Relaxed structures from a DFT study of Al on Si's site at the C core of the basal 30° Shockley partial in SiC (P63mc)

They can include metastable forms and reference structures, such as a clean host or a free molecule. Learned potentials proposed many of the starting structures, and made any amorphous part.

The defect in the dipole's cell (AlC448Si447, charge -1), relaxed in r2SCAN:
896
Lattice="19.1785 -20.1684 -0.681 18.2296 20.1684 0.7312 0 0 12.3107" pbc="T T T"
Si 11.879 0.266 0.045
Si 20.818 -2.199 0.133
C 15.401 -0.33 0.088
C 17.268 -17.957 0.193
Si 20.84 -17.335 0.197
C 20.897 -5.353 0.242
Si 19.105 -4.729 0.229
C 19.053 -2.834 0.158
C 24.432 -2.8 0.185
Si 15.492 -2.218 0.193
Si 26.208 -2.137 0.197
C 15.551 -15.434 0.286
C 20.885 -15.44 0.251
Si 19.115 -14.81 0.261
C 19.139 -12.912 0.292
C 24.501 -12.92 0.317
Si 15.585 -12.288 0.325
Si 20.925 -12.289 0.293
C 15.592 -10.404 0.325
C 20.931 -10.396 0.304
Si 17.369 -9.772 0.303
Si 22.714 -9.762 0.325
C 17.362 -7.879 0.285
C 22.706 -7.859 0.318
Si 15.582 -7.26 0.298
Si 20.918 -7.244 0.284
C 15.563 -5.376 0.271
Si 13.781 -4.755 0.31
Si 24.473 -4.696 0.279
C 13.744 -2.863 0.275
Si 10.249 -2.314 0.334
C 13.805 -12.904 0.364
C 10.257 -10.392 0.426
C 26.288 -10.4 0.386
Si 12.036 -9.774 0.375
C 12.033 -7.893 0.356
Si 10.252 -7.284 0.416
Si 26.285 -7.211 0.393
C 10.25 -5.415 0.419
C 26.28 -5.299 0.359
Si 28.071 -9.767 0.452
C 28.067 -7.854 0.478
Si 8.478 -4.782 0.493
Si 29.895 -4.699 0.544
C 8.489 -2.911 0.534
C 31.673 -5.35 0.597
C 29.939 -2.801 0.604
Si 8.66 0.239 0.577
C 3.214 -2.852 0.666
Si 4.993 -2.208 0.659
Si 31.753 -2.192 0.69
C 5.028 -0.358 0.826
C 31.878 -0.297 0.837
Si 3.329 0.303 0.79
Si 35.421 0.32 0.838
Si 30.142 0.344 0.911
C 3.424 2.204 0.877
Si 7.044 2.801 0.934
C 8.847 2.116 0.991
C 30.201 2.242 1.026
Si 33.74 2.845 0.962
C 7.097 4.705 1.01
Si 5.305 5.341 0.966
Si 7.112 7.862 1.043
Si 28.48 2.971 1.142
Si 10.696 5.296 1.123
Si 32.018 5.374 1.07
C 10.69 7.214 1.125
C 28.49 4.827 1.163
Si 26.71 5.42 1.24
C 26.708 7.297 1.231
Si 12.472 7.852 1.207
Si 28.488 7.905 1.172
C 12.465 9.754 1.217
Si 24.926 10.4 1.227
C 24.928 12.278 1.222
Si 12.473 12.923 1.248
C 24.998 2.252 1.315
C 12.499 4.685 1.259
C 23.183 4.752 1.322
Si 16.077 5.349 1.328
Si 21.404 5.372 1.342
C 16.053 7.246 1.284
C 21.384 7.263 1.309
Si 17.828 7.876 1.304
Si 23.154 7.897 1.284
C 17.818 9.764 1.292
C 23.149 9.774 1.265
Si 14.249 10.389 1.262
Si 19.597 10.399 1.292
C 14.253 12.291 1.282
C 19.603 12.29 1.299
Si 17.828 12.915 1.308
Si 23.158 12.911 1.268
C 17.852 14.803 1.339
C 23.173 14.789 1.299
Si 16.082 15.438 1.339
Si 21.409 15.432 1.336
Si 25.074 0.352 1.437
C 14.344 2.19 1.423
C 19.708 2.215 1.428
Si 12.524 2.785 1.353
Si 17.919 2.837 1.427
Si 23.224 2.864 1.372
C 17.867 4.726 1.359
C 16.13 17.333 1.4
Si 17.923 17.964 1.417
C 23.343 -0.297 1.526
Si 19.808 0.32 1.535
C 17.998 19.859 1.496
C 18.062 -0.322 1.575
Si 14.455 0.298 1.601
C 19.927 -17.957 1.722
Si 18.167 -17.329 1.74
C 16.395 -2.846 1.732
C 21.73 -2.822 1.695
Si 18.151 -2.21 1.686
Si 23.501 -2.182 1.689
C 12.67 -0.351 1.696
C 18.213 -15.438 1.795
Si 16.447 -14.806 1.825
Si 21.794 -14.817 1.798
C 21.818 -12.914 1.83
Si 18.252 -12.29 1.835
C 18.259 -10.401 1.84
Si 20.039 -9.768 1.839
C 14.695 -7.881 1.847
C 20.03 -7.871 1.825
Si 18.247 -7.253 1.817
C 18.226 -5.365 1.78
C 23.582 -5.334 1.82
Si 16.441 -4.739 1.792
Si 21.782 -4.718 1.775
C 27.206 -2.721 1.816
Si 12.828 -2.233 1.806
C 16.47 -12.912 1.855
Si 12.924 -12.275 1.914
Si 23.607 -12.293 1.852
C 12.927 -10.398 1.906
C 23.609 -10.394 1.871
Si 14.702 -9.771 1.867
Si 25.394 -9.759 1.915
C 25.387 -7.846 1.921
Si 12.913 -7.265 1.882
Si 23.597 -7.23 1.862
C 12.895 -5.38 1.866
Si 11.112 -4.756 1.941
Si 27.191 -4.654 1.904
C 11.07 -2.833 1.949
Si 9.364 -9.774 1.974
C 9.363 -7.901 1.961
Si 7.589 -7.276 2.021
Si 28.966 -7.224 2.034
C 7.598 -5.405 2.043
C 28.975 -5.317 2.051
Si 5.839 -4.75 2.104
Si 7.663 -2.257 2.112
Si 29.051 -2.159 2.144
Si 32.582 -4.722 2.16
C 5.878 -2.867 2.165
C 32.63 -2.825 2.228
Si 2.346 -2.205 2.214
C 7.824 -0.368 2.194
Si 34.431 -2.201 2.267
C 2.399 -0.312 2.303
Si 0.66 0.319 2.321
Si 6.009 0.279 2.273
Si 27.635 0.55 2.347
C 34.518 -0.306 2.366
Si 32.762 0.329 2.402
C 6.126 2.177 2.449
Si 4.346 2.816 2.43
C 29.273 -0.293 2.455
C 32.844 2.219 2.496
C 4.394 4.715 2.49
Si 9.774 2.724 2.614
Si 31.092 2.861 2.566
C 9.792 4.648 2.628
C 31.124 4.75 2.615
Si 8.001 5.316 2.563
C 8.01 7.23 2.59
C 27.62 2.368 2.705
Si 29.37 5.418 2.694
C 29.376 7.295 2.703
Si 9.793 7.851 2.655
C 9.788 9.758 2.681
Si 11.57 10.393 2.746
Si 25.852 2.918 2.825
C 25.827 4.79 2.798
Si 13.395 5.328 2.8
Si 24.054 5.397 2.845
C 13.376 7.231 2.761
C 24.043 7.281 2.82
Si 15.154 7.865 2.811
Si 20.494 7.884 2.846
Si 25.818 7.903 2.777
C 15.144 9.759 2.807
C 20.486 9.769 2.829
C 25.815 9.776 2.758
Si 16.926 10.394 2.829
Si 22.262 10.403 2.809
C 11.57 12.301 2.773
C 16.931 12.29 2.842
C 22.267 12.288 2.81
Si 15.153 12.915 2.831
Si 20.495 12.915 2.839
C 11.608 2.137 2.896
C 22.357 2.229 2.93
Si 15.24 2.823 2.95
C 15.192 4.714 2.868
C 20.528 4.735 2.893
Si 18.746 5.36 2.89
C 18.722 7.254 2.85
C 15.177 14.807 2.862
C 20.515 14.798 2.87
Si 18.75 15.436 2.888
C 18.791 17.328 2.947
C 26.054 -0.247 2.99
Si 22.447 0.335 3.046
C 17.04 2.206 2.975
Si 20.578 2.847 2.952
C 15.408 -0.334 3.132
C 20.701 -0.312 3.093
Si 17.151 0.31 3.089
C 19.051 -2.834 3.239
Si 20.815 -2.199 3.213
C 17.267 -17.956 3.27
Si 20.838 -17.335 3.273
C 20.887 -15.442 3.328
Si 19.115 -14.81 3.338
C 15.564 -5.376 3.346
C 20.896 -5.353 3.322
Si 19.104 -4.729 3.308
C 13.745 -2.867 3.332
C 24.448 -2.787 3.262
Si 15.492 -2.222 3.258
Si 26.236 -2.118 3.281
Si 11.791 0.255 3.294
C 15.551 -15.434 3.363
C 13.806 -12.904 3.442
C 19.14 -12.913 3.369
C 24.5 -12.921 3.394
Si 15.585 -12.288 3.401
Si 20.926 -12.291 3.37
C 15.592 -10.404 3.4
C 20.931 -10.398 3.381
Si 17.369 -9.772 3.38
Si 22.714 -9.763 3.403
C 12.033 -7.893 3.433
C 17.362 -7.879 3.361
C 22.705 -7.861 3.396
Si 15.582 -7.261 3.376
Si 20.918 -7.244 3.363
C 26.283 -5.299 3.435
Si 13.782 -4.757 3.383
Si 24.479 -4.69 3.356
C 10.256 -10.391 3.505
C 26.288 -10.4 3.464
Si 12.036 -9.774 3.451
Si 28.071 -9.768 3.529
Si 10.252 -7.286 3.484
Si 26.285 -7.211 3.469
C 10.248 -5.417 3.49
C 28.067 -7.854 3.555
Si 8.475 -4.789 3.582
Si 29.894 -4.7 3.626
C 8.475 -2.918 3.644
Si 10.227 -2.315 3.595
C 31.672 -5.351 3.675
C 3.219 -2.844 3.736
C 29.935 -2.803 3.694
Si 5.002 -2.218 3.716
Si 31.748 -2.187 3.775
C 5.082 -0.325 3.805
Si 3.328 0.309 3.835
Si 8.589 0.26 3.835
C 31.857 -0.293 3.933
Si 35.419 0.321 3.918
Si 30.101 0.352 4.005
C 3.427 2.202 3.951
Si 7.033 2.8 4.022
Si 33.74 2.846 4.039
Si 5.301 5.341 4.045
C 8.813 2.139 4.086
C 30.204 2.24 4.11
C 7.083 4.698 4.079
Si 32.018 5.375 4.147
Si 7.112 7.862 4.121
C 10.218 -0.506 4.159
Si 28.474 2.928 4.229
C 28.486 4.802 4.245
Si 10.698 5.295 4.197
C 10.692 7.213 4.202
C 12.504 4.689 4.33
Si 26.712 5.415 4.319
C 26.709 7.294 4.309
Si 12.473 7.852 4.284
Si 28.487 7.907 4.25
C 12.465 9.754 4.294
C 23.15 9.775 4.342
Si 14.249 10.389 4.34
Si 24.926 10.4 4.304
C 24.929 12.279 4.298
Si 12.472 12.923 4.326
Si 23.158 12.909 4.344
C 24.998 2.261 4.39
Si 12.536 2.795 4.424
Si 23.225 2.866 4.447
C 17.865 4.724 4.437
C 23.182 4.753 4.399
Si 16.076 5.348 4.406
Si 21.405 5.373 4.419
C 16.053 7.245 4.362
C 21.384 7.264 4.387
Si 17.828 7.875 4.382
Si 23.154 7.897 4.361
C 17.818 9.764 4.37
Si 19.597 10.399 4.37
C 14.253 12.291 4.36
C 19.603 12.29 4.377
Si 17.828 12.915 4.386
C 17.851 14.803 4.417
C 23.173 14.788 4.372
Si 16.082 15.438 4.417
Si 21.411 15.433 4.411
Si 25.113 0.369 4.498
C 14.359 2.191 4.494
C 19.705 2.215 4.507
Si 17.916 2.835 4.505
C 16.13 17.333 4.478
Si 17.921 17.964 4.495
C 23.364 -0.289 4.587
Si 19.798 0.319 4.614
C 17.993 19.859 4.578
C 12.849 -0.367 4.75
C 18.044 -0.32 4.655
Si 14.537 0.297 4.662
C 19.932 -17.96 4.8
Si 18.168 -17.331 4.818
C 16.385 -2.843 4.81
C 21.735 -2.82 4.77
Si 18.144 -2.209 4.764
Si 23.506 -2.174 4.762
C 18.215 -15.44 4.872
Si 16.447 -14.806 4.903
Si 21.791 -14.814 4.878
C 16.47 -12.912 4.933
C 21.817 -12.913 4.908
Si 18.252 -12.291 4.913
Si 23.607 -12.295 4.931
C 18.259 -10.401 4.918
C 23.61 -10.395 4.948
Si 14.707 -9.777 4.944
Si 20.038 -9.769 4.917
C 14.705 -7.894 4.924
C 20.029 -7.871 4.903
Si 18.246 -7.253 4.894
Si 23.598 -7.23 4.938
C 12.928 -5.419 4.943
C 18.222 -5.364 4.858
C 23.583 -5.334 4.894
Si 16.436 -4.738 4.87
Si 21.784 -4.716 4.852
C 27.197 -2.731 4.897
Si 12.873 -2.261 4.88
Si 12.924 -12.274 4.991
C 12.928 -10.397 4.984
Si 25.393 -9.759 4.993
C 9.365 -7.892 5.039
C 25.388 -7.845 4.998
Si 12.929 -7.286 4.96
Si 11.153 -4.837 5.016
Si 27.189 -4.658 4.982
C 11.169 -3.008 5.018
Si 9.365 -9.77 5.052
Si 7.587 -7.277 5.1
Si 28.965 -7.225 5.112
C 7.59 -5.408 5.123
C 28.973 -5.321 5.13
Si 5.828 -4.755 5.181
Si 32.583 -4.724 5.237
C 5.843 -2.873 5.24
Si 7.601 -2.251 5.197
Si 29.022 -2.148 5.223
C 32.634 -2.828 5.303
Si 2.356 -2.208 5.293
Si 34.432 -2.201 5.343
C 7.616 -0.358 5.294
C 2.432 -0.314 5.371
C 34.521 -0.306 5.441
Si 0.673 0.316 5.394
Si 5.927 0.301 5.367
C 29.16 -0.262 5.516
Si 32.771 0.331 5.471
C 6.103 2.19 5.529
Si 4.335 2.828 5.513
C 32.847 2.221 5.574
Si 31.096 2.863 5.641
C 4.388 4.721 5.569
Si 8.001 5.308 5.639
Si 9.796 2.737 5.687
C 9.798 4.653 5.704
C 31.126 4.752 5.692
C 8.009 7.224 5.665
Si 9.793 7.848 5.732
C 27.591 2.372 5.778
Si 29.372 5.421 5.763
C 13.375 7.229 5.84
C 29.377 7.296 5.777
C 9.787 9.756 5.758
C 25.816 9.777 5.835
Si 11.569 10.392 5.824
C 10.245 -0.516 5.898
Si 25.837 2.928 5.9
C 15.191 4.713 5.948
C 25.822 4.797 5.877
Si 13.393 5.325 5.881
Si 24.051 5.4 5.922
C 18.722 7.254 5.927
C 24.042 7.283 5.898
Si 15.154 7.865 5.889
Si 20.494 7.884 5.923
Si 25.818 7.904 5.853
C 15.144 9.758 5.884
C 20.486 9.769 5.907
Si 16.925 10.394 5.906
Si 22.262 10.402 5.886
C 11.569 12.3 5.85
C 16.931 12.289 5.92
C 22.268 12.289 5.887
Si 15.153 12.915 5.908
Si 20.496 12.916 5.916
C 15.178 14.806 5.94
C 20.517 14.801 5.946
C 25.947 -0.285 6.046
C 11.64 2.154 5.955
C 22.361 2.229 6.007
Si 15.236 2.822 6.03
Si 20.579 2.847 6.029
C 20.529 4.735 5.97
Si 18.746 5.36 5.967
Si 18.751 15.437 5.965
C 18.796 17.331 6.023
Si 22.458 0.335 6.114
Si 27.589 0.554 6.142
C 17.038 2.206 6.057
C 15.398 -0.33 6.241
C 20.709 -0.312 6.165
Si 11.868 0.264 6.201
Si 17.146 0.311 6.186
C 17.268 -17.957 6.348
C 19.053 -2.834 6.314
C 24.432 -2.8 6.341
Si 15.491 -2.219 6.347
Si 20.818 -2.199 6.288
Si 20.838 -17.336 6.354
C 15.551 -15.434 6.441
C 20.887 -15.442 6.407
Si 19.115 -14.811 6.417
C 19.141 -12.913 6.447
Si 20.926 -12.291 6.449
C 17.362 -7.879 6.44
Si 20.918 -7.244 6.44
C 15.563 -5.376 6.426
C 20.897 -5.353 6.398
Si 19.105 -4.729 6.384
Si 24.473 -4.696 6.434
C 13.744 -2.863 6.429
Si 26.208 -2.137 6.352
C 13.805 -12.904 6.52
C 24.502 -12.925 6.471
Si 15.585 -12.289 6.481
C 15.592 -10.404 6.48
C 20.932 -10.397 6.459
C 26.287 -10.4 6.54
Si 12.036 -9.774 6.531
Si 17.369 -9.772 6.458
Si 22.714 -9.763 6.48
C 12.033 -7.893 6.511
C 22.706 -7.86 6.473
Si 15.582 -7.261 6.454
Si 26.285 -7.211 6.548
C 26.28 -5.299 6.514
Si 13.781 -4.755 6.466
Si 10.248 -2.318 6.49
C 10.257 -10.392 6.582
Si 28.071 -9.768 6.607
C 28.066 -7.854 6.633
Si 10.252 -7.285 6.572
C 10.25 -5.415 6.575
Si 8.478 -4.784 6.649
Si 29.895 -4.699 6.699
C 8.488 -2.909 6.688
C 31.672 -5.35 6.752
C 3.218 -2.846 6.82
C 29.939 -2.801 6.759
Si 5 -2.22 6.804
Si 31.753 -2.192 6.846
Si 8.662 0.244 6.75
C 5.073 -0.329 6.889
Si 3.325 0.307 6.934
C 31.877 -0.297 6.993
Si 35.417 0.321 6.992
C 3.425 2.201 7.033
Si 30.141 0.344 7.066
C 8.849 2.114 7.146
Si 7.048 2.783 7.103
Si 33.74 2.845 7.117
Si 5.304 5.335 7.124
C 30.201 2.242 7.181
C 7.091 4.686 7.154
Si 32.017 5.374 7.225
Si 7.112 7.861 7.197
Si 28.48 2.971 7.298
C 28.49 4.827 7.319
Si 10.698 5.295 7.279
C 10.691 7.213 7.28
Si 28.488 7.904 7.327
C 12.499 4.684 7.414
Si 26.71 5.42 7.396
C 16.053 7.246 7.439
C 26.708 7.296 7.387
Si 12.472 7.852 7.362
Si 23.154 7.896 7.439
C 12.465 9.754 7.372
C 17.818 9.764 7.448
C 23.149 9.774 7.42
Si 14.249 10.389 7.417
Si 19.597 10.399 7.447
Si 24.926 10.399 7.382
C 14.253 12.29 7.437
C 24.928 12.278 7.377
Si 12.473 12.923 7.404
Si 23.158 12.908 7.423
C 24.998 2.252 7.471
Si 12.524 2.785 7.509
Si 23.224 2.864 7.527
C 17.867 4.726 7.514
C 23.183 4.752 7.477
Si 16.077 5.349 7.483
Si 21.404 5.372 7.498
C 21.384 7.263 7.465
Si 17.828 7.876 7.46
C 19.603 12.29 7.454
Si 17.828 12.915 7.463
C 17.851 14.803 7.494
C 23.173 14.787 7.453
Si 16.081 15.438 7.494
Si 21.41 15.432 7.492
Si 25.074 0.352 7.592
C 14.344 2.19 7.577
C 19.708 2.215 7.583
Si 17.919 2.837 7.582
C 16.129 17.333 7.555
Si 17.921 17.964 7.572
C 17.993 19.859 7.649
C 18.062 -0.322 7.729
C 23.343 -0.297 7.682
Si 19.808 0.32 7.69
Si 18.15 -2.21 7.841
Si 23.501 -2.182 7.845
C 12.669 -0.352 7.847
Si 14.454 0.298 7.754
C 19.929 -17.959 7.878
Si 18.169 -17.33 7.896
C 18.214 -15.439 7.95
C 18.226 -5.365 7.935
Si 16.441 -4.739 7.947
Si 21.782 -4.718 7.931
C 16.395 -2.846 7.886
C 21.73 -2.822 7.85
Si 16.447 -14.806 7.98
Si 21.795 -14.818 7.956
C 16.47 -12.913 8.01
C 21.819 -12.915 7.986
Si 18.252 -12.291 7.991
Si 23.607 -12.294 8.008
C 18.259 -10.402 7.995
C 23.609 -10.394 8.025
Si 14.702 -9.771 8.022
Si 20.039 -9.768 7.994
C 14.695 -7.881 8.002
C 20.03 -7.871 7.98
Si 12.913 -7.266 8.038
Si 18.247 -7.253 7.972
Si 23.597 -7.23 8.017
C 12.895 -5.38 8.021
C 23.582 -5.334 7.975
C 27.206 -2.721 7.972
Si 12.828 -2.234 7.961
Si 12.924 -12.275 8.069
C 12.927 -10.398 8.061
Si 9.364 -9.775 8.129
Si 25.393 -9.759 8.07
C 9.363 -7.901 8.116
C 25.387 -7.846 8.076
Si 11.113 -4.757 8.097
Si 27.191 -4.654 8.059
C 11.07 -2.834 8.103
Si 7.589 -7.276 8.176
Si 28.966 -7.224 8.19
C 7.599 -5.406 8.198
C 28.975 -5.317 8.207
Si 5.839 -4.752 8.257
Si 32.582 -4.722 8.315
C 5.878 -2.869 8.311
Si 7.663 -2.26 8.273
Si 29.051 -2.159 8.3
C 7.827 -0.371 8.349
C 32.63 -2.825 8.383
Si 2.346 -2.207 8.371
Si 34.431 -2.201 8.422
C 2.4 -0.314 8.442
Si 6.011 0.274 8.434
C 34.518 -0.306 8.522
Si 0.661 0.318 8.469
Si 27.635 0.55 8.503
C 29.273 -0.293 8.611
Si 32.762 0.329 8.558
C 6.127 2.172 8.608
Si 4.349 2.813 8.594
C 4.396 4.713 8.646
C 32.844 2.219 8.652
Si 31.093 2.861 8.722
Si 8.002 5.314 8.716
C 8.01 7.229 8.739
Si 9.777 2.724 8.779
C 9.794 4.647 8.781
C 31.124 4.75 8.77
Si 29.37 5.418 8.85
Si 9.793 7.851 8.808
C 9.788 9.758 8.836
C 27.62 2.368 8.861
C 13.376 7.231 8.916
C 29.376 7.295 8.858
Si 25.817 7.903 8.932
C 25.815 9.776 8.913
Si 11.57 10.393 8.901
C 11.57 12.301 8.928
Si 25.852 2.918 8.98
C 15.193 4.714 9.023
C 20.528 4.735 9.049
C 25.827 4.79 8.953
Si 13.395 5.328 8.955
Si 18.746 5.36 9.045
Si 24.054 5.397 9
C 18.721 7.254 9.005
C 24.043 7.281 8.976
Si 15.154 7.865 8.966
Si 20.494 7.884 9.001
C 15.144 9.759 8.962
C 20.486 9.769 8.984
Si 16.926 10.394 8.984
Si 22.262 10.402 8.964
C 16.932 12.29 8.997
C 22.267 12.288 8.965
Si 15.153 12.915 8.986
Si 20.495 12.914 8.993
C 15.177 14.807 9.017
C 20.515 14.797 9.023
Si 18.749 15.436 9.042
C 26.054 -0.247 9.146
C 11.612 2.136 9.051
C 17.041 2.206 9.13
C 22.357 2.229 9.085
Si 15.241 2.823 9.105
Si 20.577 2.847 9.108
C 18.79 17.328 9.099
C 20.701 -0.312 9.248
Si 17.152 0.31 9.243
Si 22.446 0.335 9.202
C 15.409 -0.334 9.285
C 17.268 -17.957 9.425
Si 20.845 -17.338 9.431
C 19.051 -2.834 9.394
C 24.448 -2.787 9.417
Si 15.492 -2.222 9.412
Si 20.815 -2.199 9.368
Si 26.236 -2.118 9.436
Si 11.799 0.254 9.449
C 15.552 -15.434 9.518
C 20.887 -15.442 9.484
Si 19.116 -14.811 9.493
C 19.14 -12.913 9.524
C 24.5 -12.918 9.548
Si 20.925 -12.289 9.525
C 20.931 -10.396 9.536
Si 17.369 -9.772 9.535
C 17.362 -7.879 9.516
Si 15.582 -7.261 9.531
Si 20.918 -7.244 9.518
C 15.564 -5.376 9.501
C 20.896 -5.353 9.477
Si 13.782 -4.757 9.538
Si 19.104 -4.729 9.463
Si 24.479 -4.69 9.511
C 13.745 -2.867 9.486
C 13.806 -12.904 9.597
Si 15.585 -12.289 9.557
C 15.592 -10.404 9.555
C 26.288 -10.4 9.618
Si 12.036 -9.774 9.607
Si 22.714 -9.763 9.558
C 12.034 -7.894 9.588
C 22.705 -7.861 9.551
Si 10.252 -7.286 9.64
Si 26.285 -7.211 9.625
C 10.249 -5.418 9.645
C 26.283 -5.299 9.59
C 10.256 -10.391 9.66
Si 28.071 -9.768 9.684
C 28.067 -7.854 9.71
Si 8.475 -4.788 9.738
C 31.672 -5.35 9.83
Si 29.894 -4.7 9.782
C 8.477 -2.922 9.798
C 29.935 -2.803 9.849
Si 10.228 -2.313 9.751
C 3.212 -2.855 9.89
Si 4.993 -2.218 9.861
Si 31.748 -2.187 9.93
C 5.039 -0.366 9.867
Si 3.337 0.299 9.98
Si 8.594 0.251 10.008
C 31.858 -0.293 10.089
Si 35.423 0.32 10.072
C 3.433 2.199 10.11
Si 30.102 0.352 10.161
C 8.816 2.139 10.244
Si 7.033 2.809 10.199
Si 33.741 2.845 10.195
C 7.089 4.711 10.227
Si 5.302 5.344 10.203
C 10.239 -0.503 10.302
C 30.204 2.24 10.265
Si 32.019 5.374 10.302
Si 7.112 7.861 10.274
Si 28.475 2.928 10.384
C 28.486 4.802 10.4
Si 10.698 5.296 10.353
C 10.691 7.214 10.356
Si 12.472 7.852 10.439
Si 28.487 7.907 10.405
C 12.465 9.754 10.45
C 24.998 2.261 10.545
C 12.505 4.689 10.485
Si 26.712 5.415 10.474
C 16.052 7.245 10.517
C 21.384 7.264 10.542
C 26.709 7.294 10.464
Si 17.828 7.875 10.537
Si 23.154 7.897 10.516
C 17.818 9.764 10.525
C 23.15 9.775 10.498
Si 14.249 10.389 10.495
Si 19.597 10.398 10.525
Si 24.926 10.401 10.459
C 14.253 12.291 10.515
C 19.603 12.29 10.532
C 24.929 12.279 10.454
Si 12.473 12.923 10.482
Si 17.828 12.915 10.541
Si 23.159 12.911 10.5
C 23.173 14.789 10.527
C 14.362 2.192 10.649
Si 12.538 2.795 10.58
Si 23.224 2.866 10.602
C 17.865 4.724 10.592
C 23.182 4.753 10.554
Si 16.076 5.348 10.561
Si 21.405 5.373 10.575
C 17.852 14.803 10.572
Si 16.082 15.438 10.572
Si 21.408 15.43 10.566
C 16.131 17.333 10.633
C 23.363 -0.289 10.742
Si 25.113 0.369 10.653
C 19.706 2.215 10.662
Si 17.916 2.835 10.661
Si 17.923 17.964 10.65
C 17.999 19.858 10.73
C 18.044 -0.32 10.81
Si 14.544 0.298 10.817
Si 19.798 0.32 10.77
C 21.734 -2.82 10.925
Si 18.143 -2.209 10.919
Si 23.506 -2.174 10.917
C 12.861 -0.366 10.904
C 19.934 -17.961 10.955
Si 18.171 -17.332 10.973
C 18.215 -15.44 11.028
Si 21.789 -14.807 11.033
Si 18.246 -7.253 11.05
C 18.222 -5.364 11.014
C 23.583 -5.334 11.049
Si 16.436 -4.737 11.026
Si 21.784 -4.716 11.007
C 16.385 -2.842 10.965
Si 12.873 -2.259 11.035
Si 16.447 -14.806 11.058
C 16.47 -12.912 11.088
C 21.813 -12.907 11.063
Si 12.924 -12.274 11.146
Si 18.252 -12.291 11.068
Si 23.606 -12.293 11.086
C 12.928 -10.397 11.139
C 18.259 -10.401 11.073
C 23.609 -10.393 11.104
Si 14.707 -9.777 11.1
Si 20.038 -9.768 11.072
Si 25.394 -9.759 11.148
C 14.706 -7.894 11.079
C 20.029 -7.871 11.058
Si 12.93 -7.286 11.115
Si 23.598 -7.23 11.093
C 12.929 -5.42 11.098
Si 27.189 -4.658 11.138
C 27.197 -2.731 11.053
Si 9.365 -9.77 11.208
C 9.364 -7.892 11.195
C 25.388 -7.845 11.154
Si 11.153 -4.837 11.171
C 11.17 -3.01 11.172
Si 7.587 -7.275 11.255
Si 28.965 -7.225 11.268
C 7.589 -5.406 11.279
C 28.973 -5.321 11.285
Si 5.827 -4.745 11.337
Si 32.584 -4.723 11.392
C 5.838 -2.866 11.396
Si 2.358 -2.21 11.448
Si 7.601 -2.233 11.353
Si 29.022 -2.148 11.379
C 7.667 -0.384 11.444
C 32.636 -2.828 11.459
Si 34.434 -2.201 11.498
C 2.437 -0.317 11.525
Si 0.68 0.314 11.549
Al 5.902 0.31 11.519
C 34.524 -0.306 11.596
Si 32.774 0.33 11.627
C 29.16 -0.262 11.671
C 32.847 2.221 11.729
C 6.114 2.281 11.703
Si 4.353 2.839 11.675
C 4.379 4.737 11.725
Si 9.795 2.736 11.843
Si 31.097 2.863 11.796
C 31.126 4.751 11.847
Si 8.001 5.313 11.795
C 8.009 7.229 11.82
C 27.591 2.372 11.934
C 9.798 4.655 11.859
Si 29.372 5.421 11.919
C 29.377 7.296 11.933
Si 9.793 7.85 11.887
C 9.788 9.758 11.913
C 25.822 4.797 12.033
Si 13.392 5.325 12.036
C 13.375 7.229 11.995
Si 15.153 7.865 12.044
Si 25.818 7.904 12.009
C 15.144 9.758 12.04
C 25.816 9.778 11.99
Si 11.57 10.393 11.979
Si 22.263 10.403 12.042
C 11.57 12.301 12.006
C 22.268 12.289 12.043
C 10.266 -0.515 12.058
C 11.644 2.155 12.111
Si 25.837 2.928 12.055
C 15.191 4.713 12.104
C 20.529 4.735 12.126
Si 18.746 5.36 12.122
Si 24.051 5.4 12.077
C 18.722 7.254 12.083
C 24.042 7.283 12.053
Si 20.494 7.884 12.079
C 20.486 9.769 12.062
Si 16.926 10.394 12.062
C 16.932 12.289 12.075
Si 15.154 12.915 12.064
Si 20.496 12.915 12.072
C 15.178 14.806 12.095
C 20.516 14.797 12.103
Si 18.751 15.437 12.121
C 25.947 -0.285 12.202
C 17.038 2.206 12.213
C 22.361 2.229 12.162
Si 15.237 2.823 12.186
Si 20.579 2.847 12.185
C 18.795 17.329 12.179
C 20.709 -0.312 12.321
Si 17.148 0.311 12.342
Si 22.458 0.335 12.269
Si 27.589 0.554 12.297
